Relaxed structures from a DFT study of Ti(CH3CH(CH3)OH)(CH3CH(CH3)O)N adsorbed on N/Ti-terminated TiN(100)

They can include metastable forms and reference structures, such as a clean host or a free molecule. Learned potentials proposed many of the starting structures, and made any amorphous part.

A slab (C6H15N61O2Ti61), relaxed in rev-vdW-DF2 with the first 60 atoms held:
145
Lattice="12.3329 0 0 -5.8037 10.882 0 0 0 25" pbc="T T F"
N 0.01 0 6
Ti 7.627 0.363 6
N 2.912 0.726 6
Ti 10.529 1.088 6
N 5.814 1.451 6
Ti 1.098 1.814 6
N 8.716 2.176 6
Ti 4 2.539 6
N -0.715 2.902 6
Ti 6.902 3.265 6
N 2.186 3.627 6
Ti 9.804 3.99 6
N 5.088 4.353 6
Ti 0.373 4.715 6
N 7.99 5.078 6
Ti 3.275 5.441 6
N -1.441 5.804 6
Ti 6.177 6.167 6
N 1.461 6.529 6
Ti -3.255 6.892 6
N 4.363 7.255 6
Ti -0.353 7.617 6
N 7.265 7.98 6
Ti 2.549 8.343 6
N -2.166 8.706 6
Ti 5.451 9.068 6
N 0.736 9.431 6
Ti -3.98 9.794 6
N 3.637 10.156 6
Ti -1.078 10.519 6
Ti 0.01 0 8.115
N 7.627 0.363 8.115
Ti 2.912 0.726 8.115
N 10.529 1.088 8.115
Ti 5.814 1.451 8.115
N 1.098 1.814 8.115
Ti 8.716 2.176 8.115
N 4 2.539 8.115
Ti -0.715 2.902 8.115
N 6.902 3.265 8.115
Ti 2.186 3.627 8.115
N 9.804 3.99 8.115
Ti 5.088 4.353 8.115
N 0.373 4.715 8.115
Ti 7.99 5.078 8.115
N 3.275 5.441 8.115
Ti -1.441 5.804 8.115
N 6.177 6.167 8.115
Ti 1.461 6.529 8.115
N -3.255 6.892 8.115
Ti 4.363 7.255 8.115
N -0.353 7.617 8.115
Ti 7.265 7.98 8.115
N 2.549 8.343 8.115
Ti -2.166 8.706 8.115
N 5.451 9.068 8.115
Ti 0.736 9.431 8.115
N -3.98 9.794 8.115
Ti 3.637 10.156 8.115
N -1.078 10.519 8.115
Ti 7.604 0.374 10.24
Ti 10.527 1.084 10.213
Ti 1.123 1.8 10.216
N 8.716 2.175 10.241
N -0.717 2.898 10.241
Ti 6.892 3.248 10.214
N 2.187 3.621 10.239
Ti 9.8 3.996 10.21
N 5.088 4.346 10.242
Ti 0.369 4.718 10.221
N 7.989 5.079 10.24
Ti 3.275 5.434 10.243
N -1.444 5.808 10.242
Ti 6.177 6.167 10.22
N 1.461 6.529 10.242
Ti -3.253 6.897 10.213
N 4.364 7.252 10.246
Ti -0.35 7.619 10.221
N 7.273 7.989 10.247
Ti 2.555 8.34 10.22
N -2.162 8.711 10.247
Ti 5.454 9.06 10.216
N 0.731 9.434 10.243
Ti -3.967 9.821 10.223
N 3.633 10.158 10.245
Ti -1.093 10.553 10.232
N -5.797 10.88 10.245
N 2.91 0.727 10.279
N 5.818 1.449 10.256
Ti 4.008 2.509 10.34
Ti 12.322 0 12.236
Ti 8.729 2.187 12.231
Ti -0.746 2.897 12.225
Ti 2.1 3.634 12.229
Ti 5.167 4.422 12.229
Ti 8.022 5.087 12.23
Ti -1.44 5.805 12.236
Ti 1.45 6.55 12.233
Ti 4.363 7.284 12.241
Ti 7.266 7.976 12.236
Ti -2.158 8.69 12.237
Ti 0.741 9.415 12.234
Ti 3.633 10.162 12.237
N 1.056 1.82 12.327
N 6.923 3.29 12.349
N -1.074 10.492 12.341
N 7.654 0.352 12.391
N 10.528 1.089 12.39
Ti 5.884 1.415 12.377
N 9.804 3.994 12.392
N 0.368 4.714 12.404
N 6.188 6.178 12.396
N -3.25 6.893 12.387
N -0.351 7.614 12.395
N 2.551 8.344 12.401
N 5.449 9.068 12.392
N -3.996 9.768 12.375
N 4.009 2.56 12.46
N 3.278 5.446 12.471
Ti 2.855 0.655 12.57
H 3.167 4.858 14.098
Ti 4.022 2.353 14.398
N 2.946 0.989 14.458
O 5.824 1.597 14.508
H 0.734 9.731 14.659
O 3.072 4.195 14.888
H 1.018 4.414 15.113
H 2.102 6.666 15.282
H 7.547 0.925 15.386
H -0.846 10.163 15.396
C 6.452 0.842 15.544
C 0.246 10.252 15.501
C 1.921 4.544 15.738
C 2.051 5.997 16.158
H 0.572 9.734 16.417
H 1.864 2.528 16.511
H 2.959 6.148 16.761
H 1.177 6.295 16.755
C 6.091 1.477 16.885
H 6.35 2.546 16.884
C 1.9 3.562 16.889
H 5.008 1.366 17.075
H 1.012 3.734 17.513
H 2.794 3.687 17.521
H 6.626 0.993 17.715

A slab (C6H15N61O2Ti61), relaxed in rev-vdW-DF2 with the first 60 atoms held:
145
Lattice="12.3329 0 0 -5.8037 10.882 0 0 0 25" pbc="T T F"
N 0.01 0 6
Ti 7.627 0.363 6
N 2.912 0.726 6
Ti 10.529 1.088 6
N 5.814 1.451 6
Ti 1.098 1.814 6
N 8.716 2.176 6
Ti 4 2.539 6
N -0.715 2.902 6
Ti 6.902 3.265 6
N 2.186 3.627 6
Ti 9.804 3.99 6
N 5.088 4.353 6
Ti 0.373 4.715 6
N 7.99 5.078 6
Ti 3.275 5.441 6
N -1.441 5.804 6
Ti 6.177 6.167 6
N 1.461 6.529 6
Ti -3.255 6.892 6
N 4.363 7.255 6
Ti -0.353 7.617 6
N 7.265 7.98 6
Ti 2.549 8.343 6
N -2.166 8.706 6
Ti 5.451 9.068 6
N 0.736 9.431 6
Ti -3.98 9.794 6
N 3.637 10.156 6
Ti -1.078 10.519 6
Ti 0.01 0 8.115
N 7.627 0.363 8.115
Ti 2.912 0.726 8.115
N 10.529 1.088 8.115
Ti 5.814 1.451 8.115
N 1.098 1.814 8.115
Ti 8.716 2.176 8.115
N 4 2.539 8.115
Ti -0.715 2.902 8.115
N 6.902 3.265 8.115
Ti 2.186 3.627 8.115
N 9.804 3.99 8.115
Ti 5.088 4.353 8.115
N 0.373 4.715 8.115
Ti 7.99 5.078 8.115
N 3.275 5.441 8.115
Ti -1.441 5.804 8.115
N 6.177 6.167 8.115
Ti 1.461 6.529 8.115
N -3.255 6.892 8.115
Ti 4.363 7.255 8.115
N -0.353 7.617 8.115
Ti 7.265 7.98 8.115
N 2.549 8.343 8.115
Ti -2.166 8.706 8.115
N 5.451 9.068 8.115
Ti 0.736 9.431 8.115
N -3.98 9.794 8.115
Ti 3.637 10.156 8.115
N -1.078 10.519 8.115
Ti 7.63 0.367 10.212
N 2.91 0.723 10.24
Ti 10.546 1.112 10.243
N 5.818 1.45 10.241
Ti 1.082 1.822 10.218
N 8.721 2.185 10.248
Ti 4.005 2.536 10.217
Ti 6.9 3.264 10.219
N 2.183 3.626 10.243
Ti 9.838 4.003 10.232
N 5.088 4.354 10.247
N 7.993 5.077 10.249
Ti 3.267 5.444 10.243
Ti 6.172 6.171 10.219
N 1.453 6.525 10.238
Ti -3.229 6.876 10.217
N 4.36 7.257 10.242
Ti -0.366 7.592 10.214
N 7.269 7.976 10.245
Ti 2.55 8.342 10.22
N -2.168 8.708 10.243
Ti 5.443 9.068 10.22
N 0.735 9.429 10.24
Ti -3.984 9.79 10.215
N 3.639 10.166 10.245
Ti -1.073 10.522 10.211
N -5.795 10.879 10.241
N -0.716 2.899 10.255
Ti 0.341 4.705 10.34
N -1.441 5.806 10.28
Ti 2.917 0.698 12.229
Ti 5.81 1.453 12.236
Ti 8.692 2.173 12.237
Ti 2.258 3.551 12.227
Ti 5.115 4.354 12.242
Ti 7.978 5.074 12.238
Ti 1.468 6.611 12.229
Ti 4.384 7.267 12.234
Ti 7.266 7.982 12.233
Ti -2.164 8.723 12.232
Ti 0.732 9.464 12.226
Ti 3.637 10.159 12.235
Ti -5.784 10.864 12.234
N 9.775 3.982 12.349
N -0.344 7.66 12.319
N 7.626 0.367 12.389
N 10.513 1.064 12.381
N 1.122 1.792 12.359
N 4.011 2.529 12.394
Ti -0.735 2.831 12.372
N 6.9 3.266 12.395
N 6.175 6.17 12.398
N -3.281 6.91 12.375
N 2.548 8.35 12.405
N 5.45 9.066 12.397
N -3.98 9.791 12.391
N -1.074 10.519 12.387
N 0.395 4.706 12.46
N 3.28 5.438 12.471
Ti -1.514 5.863 12.563
H 2.687 5.553 14.118
Ti 0.177 4.693 14.397
N -1.169 5.79 14.446
O -0.586 2.899 14.54
H 11.168 0.316 14.849
H 9.78 2.387 14.903
O 2.019 5.646 14.898
H 2.215 7.704 15.112
H 4.476 6.645 15.306
C 10.76 2.368 15.43
C 2.35 6.807 15.743
C 11.119 0.925 15.764
C 3.8 6.695 16.176
H -0.236 0.885 16.267
H 10.362 0.48 16.429
H -1.945 4.267 16.405
H 0.326 6.852 16.5
C -1.686 3.234 16.679
H 3.955 5.793 16.787
H 4.084 7.577 16.769
C 1.357 6.824 16.886
H -0.727 3.233 17.228
H 9.873 2.841 17.355
H 1.484 5.934 17.523
H 1.518 7.716 17.508

A slab (C6H15N61O2Ti61), relaxed in rev-vdW-DF2 with the first 60 atoms held:
145
Lattice="12.3329 0 0 -5.8037 10.882 0 0 0 25" pbc="T T F"
N 0.01 0 6
Ti 7.627 0.363 6
N 2.912 0.726 6
Ti 10.529 1.088 6
N 5.814 1.451 6
Ti 1.098 1.814 6
N 8.716 2.176 6
Ti 4 2.539 6
N -0.715 2.902 6
Ti 6.902 3.265 6
N 2.186 3.627 6
Ti 9.804 3.99 6
N 5.088 4.353 6
Ti 0.373 4.715 6
N 7.99 5.078 6
Ti 3.275 5.441 6
N -1.441 5.804 6
Ti 6.177 6.167 6
N 1.461 6.529 6
Ti -3.255 6.892 6
N 4.363 7.255 6
Ti -0.353 7.617 6
N 7.265 7.98 6
Ti 2.549 8.343 6
N -2.166 8.706 6
Ti 5.451 9.068 6
N 0.736 9.431 6
Ti -3.98 9.794 6
N 3.637 10.156 6
Ti -1.078 10.519 6
Ti 0.01 0 8.115
N 7.627 0.363 8.115
Ti 2.912 0.726 8.115
N 10.529 1.088 8.115
Ti 5.814 1.451 8.115
N 1.098 1.814 8.115
Ti 8.716 2.176 8.115
N 4 2.539 8.115
Ti -0.715 2.902 8.115
N 6.902 3.265 8.115
Ti 2.186 3.627 8.115
N 9.804 3.99 8.115
Ti 5.088 4.353 8.115
N 0.373 4.715 8.115
Ti 7.99 5.078 8.115
N 3.275 5.441 8.115
Ti -1.441 5.804 8.115
N 6.177 6.167 8.115
Ti 1.461 6.529 8.115
N -3.255 6.892 8.115
Ti 4.363 7.255 8.115
N -0.353 7.617 8.115
Ti 7.265 7.98 8.115
N 2.549 8.343 8.115
Ti -2.166 8.706 8.115
N 5.451 9.068 8.115
Ti 0.736 9.431 8.115
N -3.98 9.794 8.115
Ti 3.637 10.156 8.115
N -1.078 10.519 8.115
N 0.011 -0.001 10.24
Ti 7.624 0.359 10.212
N 2.916 0.736 10.247
Ti 10.536 1.087 10.21
N 5.814 1.448 10.245
Ti 1.102 1.817 10.213
N 8.713 2.174 10.24
Ti 4.018 2.563 10.223
N -0.711 2.901 10.241
Ti 6.879 3.283 10.219
N 2.189 3.634 10.247
Ti 9.806 3.991 10.225
Ti 0.372 4.72 10.223
N 7.984 5.077 10.241
Ti 3.311 5.444 10.231
N -1.441 5.804 10.239
N 1.465 6.527 10.242
Ti -3.261 6.886 10.246
Ti -0.359 7.62 10.22
N 7.259 7.977 10.243
Ti 2.569 8.328 10.239
N -2.169 8.705 10.247
Ti 5.441 9.052 10.214
N 0.738 9.428 10.245
Ti -3.979 9.794 10.221
N 3.636 10.157 10.241
Ti -1.086 10.518 10.216
N 5.09 4.352 10.279
Ti 6.148 6.159 10.343
N 4.36 7.257 10.255
Ti 0.003 0.031 12.23
Ti 2.907 0.725 12.236
Ti 5.824 1.432 12.236
Ti 8.725 2.146 12.222
Ti -0.715 2.902 12.233
Ti 2.168 3.628 12.237
Ti 8.039 5.004 12.24
Ti -1.417 5.806 12.233
Ti 1.444 6.527 12.233
Ti 7.289 8.081 12.232
Ti -2.14 8.722 12.241
Ti 0.743 9.431 12.237
Ti 3.641 10.173 12.231
N 6.927 3.23 12.331
N 3.247 5.433 12.34
N 5.463 9.099 12.349
N 7.629 0.363 12.389
N 10.533 1.091 12.393
N 1.097 1.818 12.387
N 3.984 2.513 12.375
N 9.808 3.984 12.396
N 0.369 4.715 12.396
Ti 4.295 7.302 12.374
N -0.353 7.621 12.399
N 2.526 8.362 12.392
N -3.975 9.81 12.397
N -1.078 10.518 12.393
N 6.188 6.183 12.457
N -3.25 6.899 12.472
Ti 5.051 4.269 12.571
H 8.648 6.493 14.086
Ti 5.995 6.102 14.392
N 5.293 4.512 14.459
O 4.486 7.341 14.51
H 1.728 6.658 14.661
H -1.598 5.196 14.838
O 8.079 6.057 14.836
H 8.992 3.459 15.069
H 2.862 5.484 15.408
H 3.069 8.543 15.367
C 2.418 6.487 15.505
C 3.519 7.544 15.539
H -1.809 6.822 15.58
C -1.99 5.745 15.712
C 8.869 5.438 15.916
H 7.478 3.773 15.965
C 8.564 3.952 15.957
H 1.807 6.534 16.42
H -1.416 5.406 16.587
H 8.516 5.923 16.843
H 9.01 3.501 16.856
C 4.244 7.547 16.883
H 5.058 8.287 16.876
H 4.664 6.546 17.087
H 3.56 7.796 17.708

A slab (C6H15N61O2Ti61), relaxed in rev-vdW-DF2 with the first 60 atoms held:
145
Lattice="12.3329 0 0 -5.8037 10.882 0 0 0 25" pbc="T T F"
N 0.01 0 6
Ti 7.627 0.363 6
N 2.912 0.726 6
Ti 10.529 1.088 6
N 5.814 1.451 6
Ti 1.098 1.814 6
N 8.716 2.176 6
Ti 4 2.539 6
N -0.715 2.902 6
Ti 6.902 3.265 6
N 2.186 3.627 6
Ti 9.804 3.99 6
N 5.088 4.353 6
Ti 0.373 4.715 6
N 7.99 5.078 6
Ti 3.275 5.441 6
N -1.441 5.804 6
Ti 6.177 6.167 6
N 1.461 6.529 6
Ti -3.255 6.892 6
N 4.363 7.255 6
Ti -0.353 7.617 6
N 7.265 7.98 6
Ti 2.549 8.343 6
N -2.166 8.706 6
Ti 5.451 9.068 6
N 0.736 9.431 6
Ti -3.98 9.794 6
N 3.637 10.156 6
Ti -1.078 10.519 6
Ti 0.01 0 8.115
N 7.627 0.363 8.115
Ti 2.912 0.726 8.115
N 10.529 1.088 8.115
Ti 5.814 1.451 8.115
N 1.098 1.814 8.115
Ti 8.716 2.176 8.115
N 4 2.539 8.115
Ti -0.715 2.902 8.115
N 6.902 3.265 8.115
Ti 2.186 3.627 8.115
N 9.804 3.99 8.115
Ti 5.088 4.353 8.115
N 0.373 4.715 8.115
Ti 7.99 5.078 8.115
N 3.275 5.441 8.115
Ti -1.441 5.804 8.115
N 6.177 6.167 8.115
Ti 1.461 6.529 8.115
N -3.255 6.892 8.115
Ti 4.363 7.255 8.115
N -0.353 7.617 8.115
Ti 7.265 7.98 8.115
N 2.549 8.343 8.115
Ti -2.166 8.706 8.115
N 5.451 9.068 8.115
Ti 0.736 9.431 8.115
N -3.98 9.794 8.115
Ti 3.637 10.156 8.115
N -1.078 10.519 8.115
Ti 7.614 0.338 10.241
N 2.914 0.724 10.25
Ti 10.526 1.096 10.22
N 5.808 1.442 10.247
Ti 1.093 1.815 10.218
N 8.709 2.17 10.243
Ti 3.999 2.541 10.22
N -0.718 2.903 10.244
Ti 6.9 3.261 10.212
N 2.185 3.627 10.248
Ti 9.806 3.99 10.218
N 5.091 4.35 10.241
Ti 0.367 4.721 10.244
N 7.992 5.08 10.238
Ti 3.279 5.438 10.218
N -1.44 5.813 10.241
Ti 6.177 6.16 10.211
N 1.461 6.532 10.243
Ti -3.238 6.916 10.214
N 4.364 7.258 10.24
N 7.262 7.98 10.243
Ti 2.533 8.352 10.219
Ti 5.452 9.073 10.215
Ti -3.954 9.778 10.218
N 3.64 10.158 10.24
Ti -1.075 10.482 10.233
N -5.788 10.879 10.245
Ti -0.358 7.651 10.342
N -2.167 8.704 10.281
N 0.738 9.433 10.252
Ti 2.91 0.736 12.238
Ti 5.806 1.476 12.236
Ti 8.714 2.175 12.231
Ti -0.715 2.878 12.237
Ti 2.196 3.603 12.244
Ti 5.084 4.356 12.236
Ti 7.959 5.066 12.224
Ti -1.508 5.757 12.231
Ti 1.559 6.5 12.229
Ti 4.388 7.264 12.23
Ti 7.249 7.97 12.233
Ti 3.659 10.156 12.232
Ti -5.794 10.88 12.234
N -3.286 6.864 12.321
N -1.085 10.549 12.349
N 7.643 0.392 12.375
N 10.531 1.09 12.397
N 1.095 1.812 12.394
N 3.997 2.54 12.395
N 6.898 3.264 12.39
N 9.795 3.986 12.393
N 3.288 5.436 12.395
N 6.179 6.163 12.388
N 2.58 8.333 12.36
N 5.453 9.07 12.391
Ti 0.79 9.489 12.364
N -4.007 9.806 12.378
N 0.374 4.713 12.485
N -0.331 7.606 12.459
Ti -2.254 8.734 12.581
H 0.064 5.191 14.165
Ti -0.386 7.836 14.395
N -2.013 8.457 14.458
O 0.806 9.371 14.539
H 8.605 0.221 14.846
H 6.122 0.472 14.838
H 9.934 4.201 14.986
O -0.196 5.799 14.952
C 0.786 10.514 15.398
H -2.767 5.783 15.735
C 8.022 0.009 15.755
C -2.239 4.826 15.878
C -0.76 5.085 16.106
H -0.202 4.136 16.178
H -1.083 9.961 16.347
H 2.702 10.064 16.299
H 8.041 0.908 16.391
C -0.061 10.242 16.637
H 9.661 4.308 16.748
H -1.018 6.914 17.225
H 0.387 9.424 17.228
H 5.7 0.253 17.278
C -0.489 5.951 17.322
H 0.587 6.138 17.444
H -0.862 5.459 18.232
